Relaxed structures from a DFT study of these cases:
- a C vacancy with N in place of Si beside it near the interface of SiO2 on the polar faces of 4H-SiC
- a C vacancy near the interface of SiO2 on the polar faces of 4H-SiC

They can include metastable forms and reference structures, such as a clean host or a free molecule. Learned potentials proposed many of the starting structures, and made any amorphous part.

A periodic cell (C90H8NO63Si119, charge -1), relaxed in r2SCAN:
281
Lattice="11.0972 0 0 -0.4268 11.089 0 -0.8096 0.6209 25.9901" pbc="T T T"
C 4.087 4.605 0.504
C 4.957 1.607 0.643
C 3.197 7.593 0.62
C 10.879 0.081 0.749
C 7.99 1.011 0.724
C 1.002 5.273 0.722
C 6.185 6.829 0.69
C 8.3 8.998 0.684
C 1.917 2.351 0.752
C 10.046 3.023 0.774
C 7.063 3.86 0.766
C 9.212 6.038 0.807
C 0.211 8.258 0.789
C 5.331 9.783 0.774
C 2.345 10.528 0.75
Si 3.655 2.868 1.239
Si 2.784 5.822 1.176
Si 6.625 2.146 1.34
Si 5.767 5.097 1.293
Si 7.881 7.291 1.344
Si 4.905 8.051 1.329
Si 1.922 8.786 1.338
Si 7.061 10.29 1.265
Si 1.489 0.63 1.373
Si 0.639 3.549 1.377
Si 8.768 4.289 1.383
Si -0.196 6.557 1.429
Si 10.011 9.468 1.365
Si 4.062 11.011 1.358
Si 9.663 1.334 1.484
C 2.789 5.808 3.129
C 1.502 0.636 3.249
C 6.628 2.121 3.224
C 3.656 2.866 3.162
C 5.763 5.076 3.191
C 7.907 7.287 3.224
C 4.91 8.032 3.21
C 1.937 8.771 3.222
C 10.031 9.489 3.244
C 7.066 10.28 3.179
C 4.067 11.002 3.234
C 9.637 1.356 3.313
C 0.659 3.578 3.251
C 8.772 4.327 3.251
C -0.185 6.543 3.278
Si 2.381 4.09 3.832
Si 4.49 6.301 3.839
Si 6.622 8.538 3.832
Si 6.205 0.401 3.857
Si 3.218 1.146 3.857
Si 0.246 1.865 3.911
Si 8.334 2.602 3.879
Si 5.346 3.354 3.852
Si 10.486 4.813 3.882
Si 7.47 5.562 3.855
Si 1.534 7.037 3.852
Si 9.614 7.772 3.883
Si 3.64 9.268 3.859
Si 0.651 9.994 3.874
Si 8.759 10.72 3.887
C 6.207 0.392 5.743
C 8.341 2.604 5.747
C 2.394 4.082 5.744
C 10.496 4.82 5.75
C 7.479 5.562 5.743
C 1.539 7.035 5.744
C 6.621 8.532 5.724
C 3.644 9.258 5.744
C 3.22 1.138 5.754
C 0.24 1.869 5.778
C 5.355 3.345 5.753
C 4.506 6.294 5.75
C 9.617 7.775 5.762
C 0.655 9.997 5.766
C 8.757 10.725 5.761
Si 1.515 0.641 6.401
Si 9.618 1.369 6.369
Si 6.635 2.117 6.391
Si 3.667 2.843 6.423
Si 0.687 3.596 6.384
Si 8.778 4.333 6.351
Si 5.787 5.055 6.414
Si 2.81 5.801 6.402
Si -0.175 6.548 6.365
Si 7.892 7.296 6.365
Si 4.922 8.025 6.383
Si 1.945 8.763 6.386
Si 10.04 9.503 6.393
Si 7.045 10.246 6.382
Si 4.073 10.985 6.374
C 9.62 1.371 8.231
C 8.821 4.348 8.195
C -0.168 6.565 8.235
C 7.879 7.305 8.235
C 4.061 10.958 8.237
C 1.506 0.649 8.284
C 6.655 2.114 8.26
C 3.681 2.821 8.337
C 0.702 3.596 8.26
C 5.801 5.039 8.324
C 2.813 5.794 8.299
C 4.921 8.015 8.279
C 1.935 8.766 8.271
C 10.03 9.515 8.272
C 7.038 10.247 8.26
Si 10.088 3.09 8.831
Si 9.202 6.108 8.803
Si 7.916 0.886 8.873
Si 1.091 5.321 8.914
Si 6.188 6.774 8.943
Si 3.215 7.532 8.928
Si 0.22 8.288 8.893
Si 8.306 9.024 8.897
Si 5.327 9.75 8.912
Si 2.352 10.5 8.896
Si -0.643 11.25 8.899
Si 4.984 1.54 8.993
Si 1.963 2.371 8.959
Si 7.149 3.818 8.973
Si 4.09 4.542 8.978
C 9.147 6.135 10.646
C 10.019 3.114 10.689
C 7.807 0.976 10.797
C 1.047 5.342 10.818
C 6.148 6.761 10.837
C 3.181 7.552 10.831
C 0.179 8.307 10.78
C 8.258 9.064 10.791
C 5.268 9.819 10.81
C 2.292 10.54 10.778
C -0.714 11.284 10.791
C 1.905 2.401 10.863
Si 8.598 4.354 10.938
C 4.036 4.532 10.879
N 6.799 2.058 10.954
Si 1.433 0.682 11.41
Si 9.54 1.459 11.438
Si 0.589 3.624 11.447
Si -0.278 6.567 11.369
Si 7.847 7.298 11.383
Si 1.887 8.812 11.41
Si 9.978 9.552 11.387
Si 6.961 10.311 11.434
Si 3.969 11.183 11.36
Si 2.765 5.814 11.477
Si 4.885 8.056 11.472
Si 5.765 4.861 11.554
Si 3.651 2.829 11.661
C 6.25 2.643 11.968
C 8.541 4.345 12.702
C 1.418 0.7 13.276
C -0.348 6.553 13.265
C 7.848 7.302 13.283
C 1.828 8.829 13.286
C 9.961 9.581 13.26
C 6.957 10.325 13.326
C 9.513 1.489 13.416
C 0.486 3.656 13.395
C 5.72 5.128 13.418
C 2.724 5.886 13.387
C 4.866 8.097 13.416
C 3.966 11.058 13.351
C 6.486 2.284 13.459
C 3.48 2.98 13.621
Si 10.092 4.81 13.729
Si 8.265 2.919 13.844
Si 7.551 5.473 13.789
Si 9.54 7.835 13.838
Si 6.096 0.489 13.937
Si 1.358 7.101 13.881
Si 0.558 10.069 13.887
Si 8.668 10.81 13.917
Si 3.102 1.18 13.993
Si 0.158 1.903 13.981
Si 4.476 6.361 13.977
Si 6.608 8.566 13.959
Si 3.51 9.277 14
Si 5.236 3.481 14.148
Si 2.149 4.241 14.095
C 8.695 4.448 15.051
H 1.177 7.196 15.325
O 9.494 7.97 15.476
O 0.583 10.223 15.543
O 5.999 0.491 15.565
O 2.903 0.981 15.623
O 0.375 1.69 15.648
O 4.663 6.269 15.627
O 6.942 8.593 15.597
O 3.278 9.009 15.635
O 8.685 10.549 15.556
O 1.861 4.566 15.712
O 5.421 3.717 15.771
H 8.751 4.5 16.135
Si 8.443 9.036 16.121
Si 1.454 0.556 16.225
Si 5.074 5.05 16.62
Si 6.165 0.785 17.126
H 10.348 1.811 17.065
Si 2.276 5.232 17.135
O 2.312 6.85 17.119
Si 3.023 8.315 17.091
O 7.391 1.819 17.318
O 3.761 4.71 17.5
O 6.169 5.435 17.744
O 8.703 8.986 17.696
O 1.55 0.467 17.835
O 4.832 1.478 17.756
O 4.484 8.211 17.775
O 6.031 10.44 17.84
O 9.969 1.604 17.932
O 2.078 9.202 18.066
Si 8.552 2.197 18.374
O 1.393 4.659 18.372
O 8.64 3.82 18.523
Si 5.516 9.111 18.616
O 8.879 6.519 18.719
Si 8.329 8.032 18.939
Si 1.428 10.39 18.943
Si 4.502 2.264 19.136
O 6.718 8.125 19.062
O 2.934 2.647 19.24
Si 5.818 5.104 19.327
O 5.431 3.538 19.399
Si 8.643 5.112 19.5
Si 1.828 3.741 19.649
O 0.026 10.032 19.652
O 8.14 1.476 19.769
H 4.779 5.968 19.88
O 4.777 9.62 19.948
O 0.488 3.017 20.208
O 7.182 5.259 20.189
O 2.442 10.747 20.183
O 4.907 1.233 20.309
O 8.992 8.631 20.276
O 9.764 4.897 20.642
Si 4.003 10.826 20.666
Si 10.058 9.712 20.82
O 2.413 4.653 20.889
Si 8.647 1.192 21.271
Si -0.554 3.634 21.298
O 9.242 11.02 21.32
O 9.481 2.51 21.733
O 1.06 6.716 21.754
O -0.261 9.028 22.07
O 7.33 0.941 22.197
Si 1.641 5.259 22.184
O 4.492 10.697 22.209
O 0.379 4.25 22.498
Si 0.193 7.649 22.755
Si 5.617 11.514 23.061
O 9.977 6.789 23.203
O 2.53 5.507 23.515
O 5.244 1.556 23.859
O 1.148 7.929 24.039
O 8.867 4.437 24.093
O 4.094 3.676 24.209
O 9.807 2.008 24.306
O 5.093 5.958 24.301
O 3.955 8.148 24.259
O 6.697 8.213 24.269
O 2.427 10.095 24.333
O 8.722 10.359 24.317
O 6.17 10.61 24.267
O 0.025 11.194 24.325
O 2.636 1.556 24.362
Si 9.62 5.856 24.469
Si 3.685 5.155 24.607
Si 4.083 2.186 24.757
Si 5.341 7.48 24.815
Si 2.464 8.537 24.764
Si 7.331 9.645 24.821
Si 1.523 11.288 24.902
Si 9.659 11.598 24.878
Si 8.836 3.095 25.038
O 7.487 2.107 25.313
O -0.06 5.651 25.276
O 8.573 6.738 25.347
H 1.032 2.984 25.647
H 6.284 4.471 25.661
H -0.615 8.832 25.684
H 4.488 10.414 25.672

A periodic cell (C90H8NO63Si119, charge -1), relaxed in r2SCAN:
281
Lattice="11.0972 0 0 -0.4268 11.089 0 -0.8096 0.6209 25.9901" pbc="T T T"
C 4.055 4.612 0.514
C 4.923 1.612 0.645
C 3.163 7.601 0.63
C 7.951 1.019 0.736
C 0.964 5.279 0.735
C 6.151 6.837 0.704
C 8.265 9.004 0.7
C 10.84 0.088 0.761
C 1.876 2.36 0.76
C 10.005 3.029 0.787
C 7.024 3.867 0.781
C 9.174 6.043 0.82
C 0.17 8.263 0.801
C 5.296 9.79 0.78
C 2.306 10.536 0.755
Si 3.616 2.874 1.241
Si 2.747 5.83 1.182
Si 5.731 5.106 1.307
Si 4.871 8.059 1.338
Si 1.882 8.793 1.342
Si 7.024 10.297 1.275
Si 1.448 0.638 1.38
Si 6.587 2.152 1.353
Si 0.596 3.556 1.392
Si 8.728 4.294 1.399
Si -0.235 6.561 1.444
Si 7.845 7.298 1.36
Si 9.972 9.476 1.38
Si 4.024 11.017 1.361
Si 9.622 1.342 1.498
C 2.743 5.818 3.133
C 6.583 2.127 3.236
C 3.609 2.874 3.162
C 5.72 5.085 3.204
C 7.865 7.295 3.241
C 4.872 8.041 3.216
C 1.889 8.776 3.225
C 7.024 10.288 3.19
C 4.022 11.008 3.234
C 1.453 0.644 3.256
C 9.589 1.365 3.33
C 0.606 3.586 3.267
C 8.723 4.332 3.269
C -0.233 6.546 3.295
C 9.987 9.497 3.259
Si 2.33 4.1 3.833
Si 4.442 6.312 3.841
Si 6.581 8.55 3.848
Si 6.16 0.404 3.861
Si 3.17 1.153 3.855
Si 0.195 1.872 3.928
Si 8.286 2.609 3.902
Si 5.298 3.361 3.855
Si 10.431 4.819 3.906
Si 7.427 5.569 3.872
Si 1.487 7.044 3.861
Si 9.571 7.781 3.899
Si 3.593 9.27 3.856
Si 0.607 10.001 3.883
Si 8.714 10.73 3.906
C 6.155 0.39 5.743
C 3.166 1.143 5.744
C 2.332 4.096 5.738
C 4.452 6.309 5.748
C 6.581 8.549 5.746
C 3.591 9.255 5.73
C 0.182 1.876 5.799
C 8.279 2.609 5.778
C 5.298 3.352 5.753
C 10.424 4.825 5.784
C 7.429 5.572 5.764
C 1.484 7.039 5.754
C 9.574 7.786 5.777
C 0.609 10.004 5.773
C 8.712 10.738 5.785
Si 1.466 0.648 6.406
Si 9.559 1.379 6.409
Si 6.563 2.106 6.393
Si 3.601 2.853 6.405
Si 0.629 3.607 6.395
Si 8.708 4.335 6.403
Si 5.724 5.071 6.4
Si 2.758 5.809 6.403
Si -0.228 6.554 6.387
Si 7.853 7.309 6.38
Si 4.874 8.041 6.382
Si 1.897 8.767 6.391
Si 9.998 9.513 6.41
Si 7.002 10.27 6.413
Si 4.015 10.979 6.356
C 3.998 10.935 8.193
C 1.457 0.656 8.285
C 9.552 1.386 8.285
C 6.546 2.089 8.259
C 3.598 2.834 8.292
C 0.635 3.614 8.267
C 8.705 4.334 8.286
C 5.729 5.062 8.298
C 2.764 5.804 8.302
C -0.225 6.563 8.26
C 7.85 7.324 8.251
C 4.883 8.037 8.274
C 1.891 8.765 8.276
C 9.996 9.526 8.289
C 7.001 10.29 8.307
Si 9.146 6.104 8.846
Si 1.902 2.383 8.942
Si 10.035 3.101 8.875
Si 6.972 3.77 8.909
Si 1.05 5.33 8.927
Si 6.155 6.804 8.908
Si 3.186 7.542 8.927
Si 0.185 8.29 8.911
Si 8.275 9.053 8.916
Si 5.284 9.78 8.925
Si 2.315 10.504 8.895
Si -0.683 11.262 8.92
Si 7.83 0.951 8.968
Si 4.85 1.51 8.964
Si 4.029 4.534 8.957
C 10.067 3.123 10.733
C 9.153 6.145 10.693
C 1.866 2.412 10.838
C 7.018 3.671 10.806
C 1.058 5.354 10.836
C 6.16 6.807 10.797
C 3.2 7.558 10.83
C 0.193 8.321 10.8
C 8.26 9.105 10.808
C 5.267 9.891 10.816
C 2.309 10.573 10.773
C -0.705 11.292 10.809
C 7.807 1.121 10.935
C 4.052 4.485 10.865
Si 8.749 4.361 11.132
Si 4.376 0.289 11.359
Si 1.447 0.688 11.414
Si 5.774 5.019 11.41
Si -0.249 6.583 11.414
Si 7.863 7.33 11.401
Si 1.92 8.838 11.416
Si 9.996 9.566 11.405
Si 6.96 10.375 11.448
Si 9.584 1.475 11.483
N 6.861 2.258 11.532
Si 0.614 3.64 11.479
Si 2.786 5.806 11.475
Si 4.894 8.119 11.464
Si 3.561 2.724 11.636
C 8.772 4.393 12.851
C 6.689 2.239 13.128
C 1.485 0.704 13.282
C 5.828 5.114 13.27
C -0.266 6.572 13.318
C 7.904 7.308 13.298
C 1.895 8.84 13.29
C 10.018 9.589 13.274
C 7.024 10.318 13.332
C 0.574 3.656 13.434
C 2.793 5.885 13.378
C 4.929 8.091 13.408
C 4.04 11.046 13.377
C 9.604 1.49 13.45
C 3.559 2.97 13.579
Si 7.649 5.475 13.813
Si 6.183 0.505 13.854
Si 8.381 2.922 13.878
Si 5.369 3.433 13.888
Si 10.218 4.833 13.883
Si 4.565 6.329 13.914
Si 1.445 7.119 13.9
Si 9.604 7.848 13.856
Si 0.624 10.074 13.891
Si 8.733 10.819 13.93
Si 3.187 1.17 13.988
Si 0.243 1.903 14.012
Si 6.665 8.57 13.97
Si 3.584 9.288 14.001
Si 2.246 4.233 14.088
C 8.729 4.453 15.171
H 1.29 7.207 15.349
O 6.145 0.724 15.473
O 5.62 3.608 15.532
O 4.823 6.16 15.542
O 9.546 7.981 15.49
O 0.654 10.22 15.547
O 2.97 0.994 15.623
O 7.002 8.612 15.61
O 3.344 8.998 15.634
O 8.742 10.568 15.567
O 0.446 1.682 15.679
O 1.908 4.558 15.691
Si 8.506 9.057 16.13
Si 1.533 0.548 16.232
H 8.696 4.489 16.257
Si 5.226 4.879 16.462
Si 6.241 0.87 17.066
H 10.416 1.773 17.105
Si 2.43 5.167 17.096
O 2.516 6.778 17.101
Si 3.105 8.291 17.083
O 7.465 1.882 17.343
O 3.899 4.518 17.325
O 6.294 5.265 17.614
O 4.903 1.534 17.721
O 8.814 9.022 17.697
O 6.075 10.482 17.713
O 1.641 0.427 17.84
O 4.567 8.243 17.757
O 10.032 1.567 17.971
O 2.103 9.121 18.057
Si 8.63 2.202 18.406
O 1.558 4.664 18.367
Si 5.617 9.16 18.545
O 8.762 3.82 18.563
O 8.975 6.537 18.709
Si 8.418 8.05 18.919
Si 1.496 10.336 18.938
O 6.807 8.149 18.97
Si 4.558 2.272 19.126
Si 5.884 5.091 19.207
O 2.987 2.632 19.279
O 5.47 3.549 19.429
Si 8.707 5.139 19.501
H 4.831 6.01 19.633
Si 1.898 3.75 19.668
O 0.096 10.023 19.678
O 8.176 1.477 19.787
O 4.937 9.667 19.907
O 7.215 5.306 20.109
O 0.518 3.072 20.188
O 2.541 10.682 20.153
O 4.972 1.228 20.282
O 9.038 8.644 20.276
Si 4.094 10.816 20.636
O 9.78 4.933 20.69
Si -0.994 9.721 20.831
O 2.458 4.663 20.917
Si 8.685 1.198 21.288
Si -0.523 3.655 21.301
O 9.285 11.028 21.328
O 9.527 2.516 21.731
O 1.053 6.713 21.766
O -0.246 9.03 22.093
O 7.368 0.956 22.224
Si 1.659 5.266 22.198
O 4.547 10.688 22.189
O 0.411 4.242 22.512
Si 0.182 7.64 22.771
Si 5.634 11.53 23.064
O 9.957 6.79 23.213
O 2.527 5.53 23.536
O 5.218 1.563 23.836
O 8.834 4.442 24.101
O 1.125 7.913 24.063
O 4.076 3.683 24.219
O 9.758 2.011 24.317
O 5.08 5.965 24.32
O 3.928 8.155 24.273
O 6.666 8.228 24.281
O 2.388 10.096 24.337
O 8.702 10.353 24.333
O 6.159 10.636 24.29
O -0.007 11.216 24.331
O 2.616 1.558 24.363
Si 9.585 5.862 24.479
Si 3.673 5.162 24.626
Si 4.064 2.187 24.754
Si 5.315 7.489 24.83
Si 2.436 8.541 24.776
Si 7.307 9.652 24.838
Si 1.492 11.296 24.906
Si 9.626 11.604 24.89
Si 8.794 3.103 25.05
O 7.44 2.122 25.326
O -0.099 5.652 25.291
O 8.534 6.74 25.359
H 0.984 2.996 25.655
H 6.247 4.48 25.677
H -0.666 8.834 25.696
H 4.456 10.42 25.677

A periodic cell (C90H8NO63Si119, net moment 1 μB), relaxed in r2SCAN:
281
Lattice="11.0972 0 0 -0.4268 11.089 0 -0.8096 0.6209 25.9901" pbc="T T T"
C 4.056 4.608 0.513
C 3.164 7.597 0.631
C 7.954 1.015 0.739
C 4.926 1.608 0.65
C 0.966 5.275 0.734
C 6.151 6.834 0.706
C 8.267 9.001 0.7
C 10.843 0.085 0.763
C 1.88 2.356 0.765
C 10.008 3.025 0.789
C 7.027 3.862 0.785
C 9.177 6.038 0.82
C 0.174 8.259 0.806
C 5.298 9.787 0.784
C 2.311 10.531 0.76
Si 3.62 2.871 1.24
Si 2.748 5.825 1.178
Si 5.732 5.101 1.303
Si 4.871 8.055 1.336
Si 1.887 8.789 1.344
Si 7.026 10.294 1.273
Si 1.452 0.633 1.38
Si 6.589 2.147 1.354
Si 0.599 3.553 1.39
Si 8.731 4.288 1.399
Si -0.233 6.556 1.443
Si 7.847 7.293 1.355
Si 9.975 9.472 1.376
Si 4.027 11.014 1.362
Si 9.625 1.339 1.498
C 2.745 5.812 3.136
C 6.585 2.122 3.243
C 3.614 2.87 3.17
C 5.722 5.08 3.206
C 7.868 7.287 3.239
C 4.871 8.038 3.22
C 1.895 8.773 3.233
C 7.026 10.283 3.194
C 4.027 11.005 3.243
C 1.459 0.639 3.26
C 9.592 1.361 3.335
C 0.61 3.582 3.271
C 8.726 4.324 3.274
C -0.231 6.539 3.297
C 9.991 9.491 3.259
Si 2.333 4.095 3.831
Si 4.444 6.307 3.835
Si 6.585 8.54 3.839
Si 6.163 0.4 3.865
Si 3.175 1.149 3.856
Si 0.201 1.867 3.924
Si 8.286 2.603 3.905
Si 5.303 3.356 3.856
Si 10.432 4.812 3.908
Si 7.431 5.563 3.868
Si 1.488 7.039 3.857
Si 9.574 7.775 3.894
Si 3.598 9.273 3.862
Si 0.61 9.996 3.88
Si 8.719 10.722 3.901
C 2.335 4.092 5.748
C 4.452 6.304 5.745
C 6.583 8.533 5.736
C 6.16 0.387 5.761
C 3.174 1.142 5.76
C 0.191 1.87 5.795
C 8.278 2.599 5.793
C 5.306 3.347 5.764
C 10.423 4.814 5.793
C 7.434 5.563 5.764
C 1.483 7.037 5.753
C 9.577 7.778 5.777
C 3.597 9.264 5.755
C 0.613 10 5.774
C 8.717 10.728 5.779
Si 1.469 0.642 6.403
Si 9.572 1.368 6.397
Si 6.568 2.101 6.411
Si 3.607 2.856 6.396
Si 0.629 3.597 6.397
Si 8.703 4.324 6.413
Si 5.731 5.072 6.396
Si 2.756 5.812 6.393
Si -0.229 6.546 6.384
Si 7.857 7.298 6.374
Si 4.88 8.032 6.373
Si 1.896 8.763 6.387
Si 10.001 9.505 6.404
Si 7.01 10.246 6.396
Si 4.024 10.989 6.373
C 7.856 7.305 8.247
C 1.468 0.649 8.29
C 9.572 1.374 8.259
C 6.553 2.072 8.323
C 3.608 2.85 8.314
C 0.636 3.603 8.277
C 8.694 4.315 8.307
C 5.734 5.066 8.295
C 2.755 5.811 8.292
C -0.227 6.551 8.26
C 4.882 8.029 8.266
C 1.892 8.76 8.276
C 10.004 9.515 8.287
C 7.009 10.249 8.274
C 4.01 10.96 8.265
Si 4.845 1.565 8.935
Si 1.901 2.377 8.94
Si 10.029 3.08 8.878
Si 4.033 4.584 8.937
Si 1.046 5.324 8.925
Si 9.145 6.082 8.85
Si 6.163 6.805 8.905
Si 3.184 7.542 8.919
Si 0.182 8.275 8.908
Si 8.289 9.024 8.912
Si 5.313 9.752 8.902
Si 2.303 10.487 8.898
Si -0.676 11.251 8.918
Si 7.879 0.878 8.954
Si 6.956 3.776 8.961
C 10.067 3.087 10.739
C 9.148 6.099 10.695
C 7.982 0.83 10.777
C 1.946 2.4 10.846
C 4.055 4.599 10.839
C 1.055 5.339 10.836
C 6.164 6.845 10.798
C 3.195 7.564 10.826
C 0.188 8.287 10.798
C 8.297 9.026 10.803
C 5.311 9.812 10.799
C 2.311 10.515 10.779
C -0.65 11.275 10.806
C 6.939 3.758 10.88
Si 8.735 4.328 11.15
Si 1.473 0.673 11.416
Si 5.769 5.12 11.442
Si -0.264 6.556 11.415
Si 7.885 7.301 11.406
Si 1.892 8.797 11.418
Si 10.01 9.549 11.4
Si 7.033 10.307 11.426
Si 4 11.034 11.381
Si 9.571 1.421 11.458
Si 3.643 2.923 11.548
Si 0.619 3.622 11.483
Si 2.763 5.844 11.473
Si 4.898 8.086 11.465
N 6.403 2.582 11.693
C 8.774 4.396 12.864
C 6.637 2.349 13.212
C 1.486 0.703 13.272
C 5.817 5.157 13.307
C -0.271 6.567 13.317
C 7.906 7.312 13.301
C 1.889 8.835 13.29
C 10.021 9.588 13.271
C 7.025 10.331 13.316
C 4.04 11.07 13.316
C 9.593 1.486 13.44
C 0.581 3.653 13.432
C 2.793 5.894 13.376
C 4.925 8.11 13.405
C 3.602 2.955 13.478
Si 6.2 0.558 13.827
Si 7.653 5.487 13.832
Si 8.374 2.929 13.881
Si 10.218 4.832 13.892
Si 4.559 6.362 13.946
Si 1.431 7.114 13.905
Si 9.604 7.85 13.86
Si 0.62 10.075 13.892
Si 8.732 10.819 13.928
Si 3.174 1.182 13.955
Si 0.232 1.899 14.003
Si 5.361 3.491 13.973
Si 6.67 8.586 13.969
Si 3.57 9.277 14.002
Si 2.255 4.233 14.059
C 8.729 4.45 15.183
H 1.269 7.199 15.35
O 6.098 0.706 15.452
O 9.548 7.985 15.491
O 0.673 10.235 15.541
O 2.983 1.022 15.586
O 5.52 3.687 15.609
O 4.791 6.235 15.576
O 7.001 8.616 15.604
O 3.345 9.024 15.63
O 8.742 10.567 15.562
O 0.454 1.689 15.663
O 2.01 4.512 15.677
Si 8.504 9.059 16.134
Si 1.547 0.567 16.224
H 8.698 4.486 16.269
Si 5.198 4.981 16.534
Si 6.227 0.855 17.051
H 10.41 1.79 17.108
Si 2.41 5.19 17.105
O 2.449 6.805 17.073
Si 3.084 8.304 17.084
O 7.464 1.857 17.311
O 3.893 4.635 17.425
O 4.898 1.527 17.713
O 6.292 5.352 17.658
O 8.804 9.022 17.698
O 6.057 10.462 17.685
O 1.658 0.453 17.828
O 4.543 8.23 17.76
O 10.023 1.571 17.967
O 2.091 9.148 18.045
O 1.508 4.653 18.337
Si 8.612 2.197 18.394
O 8.732 3.818 18.544
Si 5.601 9.153 18.54
O 8.961 6.533 18.698
Si 8.407 8.045 18.92
Si 1.489 10.36 18.937
O 6.795 8.15 18.969
Si 4.566 2.282 19.116
O 2.998 2.658 19.246
Si 5.894 5.106 19.253
O 5.5 3.548 19.395
Si 8.712 5.132 19.493
Si 1.889 3.752 19.647
H 4.843 6 19.727
O 0.085 10.044 19.665
O 8.158 1.474 19.774
O 4.923 9.681 19.893
O 7.235 5.298 20.141
O 2.533 10.7 20.149
O 0.529 3.046 20.181
O 4.965 1.243 20.28
O 9.04 8.639 20.27
Si 4.088 10.83 20.632
O 9.809 4.921 20.655
Si -0.999 9.724 20.823
O 2.446 4.679 20.886
Si 8.675 1.198 21.277
Si -0.513 3.641 21.287
O 9.272 11.026 21.318
O 9.523 2.515 21.716
O 1.053 6.717 21.761
O -0.245 9.033 22.082
O 7.363 0.959 22.219
Si 1.658 5.268 22.182
O 4.543 10.692 22.182
O 0.416 4.236 22.497
Si 0.182 7.644 22.764
Si 5.634 11.528 23.061
O 9.96 6.79 23.212
O 2.533 5.524 23.52
O 5.221 1.556 23.844
O 8.837 4.44 24.104
O 1.125 7.915 24.059
O 4.08 3.678 24.223
O 9.76 2.007 24.315
O 5.082 5.96 24.323
O 3.93 8.15 24.274
O 6.67 8.221 24.285
O 2.396 10.095 24.341
O 8.705 10.349 24.336
O 6.16 10.629 24.285
O -0.004 11.21 24.337
O 2.616 1.557 24.371
Si 9.59 5.86 24.477
Si 3.673 5.158 24.616
Si 4.067 2.183 24.755
Si 5.317 7.485 24.828
Si 2.437 8.538 24.772
Si 7.308 9.648 24.834
Si 1.496 11.292 24.907
Si 9.628 11.601 24.888
Si 8.797 3.099 25.049
O 7.444 2.117 25.331
O -0.094 5.646 25.292
O 8.542 6.737 25.362
H 0.989 2.992 25.66
H 6.25 4.472 25.681
H -0.655 8.828 25.701
H 4.457 10.418 25.681
